Relaxed surfaces of HgZn4Se5 (P21)

Miller indices refer to the conventional cell with roughly a = 7.0 Å, b = 6.7 Å, c = 10.7 Å, beta = 109.1°. A slab's termination, or an adsorbate's site, needn't be the most stable one. Unless it was free, the lattice is the bulk crystal's, which may come from another functional.

A (001) slab (4 Hg, 20 Se and 16 Zn atoms), relaxed in r2SCAN+rVV10 with the first 19 atoms held:
40
Lattice="6.6553 0 0 0 7.0026 0 0 0 32.5252" pbc="T T F"
Se 0.859 4.638 11.294
Zn 3.315 4.661 11.307
Se 4.204 2.391 11.41
Se 0.877 1.102 13.145
Zn 6.643 5.835 13.248
Zn 3.319 1.146 13.31
Se 4.187 5.858 13.261
Zn 3.31 4.717 15.242
Hg 6.611 2.328 15.311
Se 3.965 2.359 15.336
Se 0.867 4.828 15.29
Se 4.2 5.88 17.19
Zn 6.639 5.848 17.321
Zn 3.311 1.139 17.354
Se 0.872 1.108 17.485
Se 0.637 4.629 19.339
Se 4.195 2.16 19.385
Zn 6.638 2.271 19.433
Hg 3.284 4.66 19.364
Se 4.156 2.298 6.887
Se 0.826 4.722 7.182
Zn 6.347 2.707 7.691
Zn 3.076 4.229 7.732
Se 0.653 1.129 9.239
Hg 3.334 1.24 9.15
Zn 0.022 5.727 9.236
Se 4.198 5.69 9.277
Zn 6.65 2.344 11.262
Se 0.85 1.14 21.426
Zn 3.315 1.146 21.414
Zn 6.643 5.839 21.356
Se 4.19 5.866 21.546
Se 0.847 4.615 23.282
Zn 0.017 2.317 23.438
Se 4.178 2.338 23.397
Zn 3.299 4.652 23.495
Zn 3.014 0.823 24.882
Hg 6.293 6.259 24.994
Se 0.833 1.456 25.555
Se 3.863 5.725 25.6
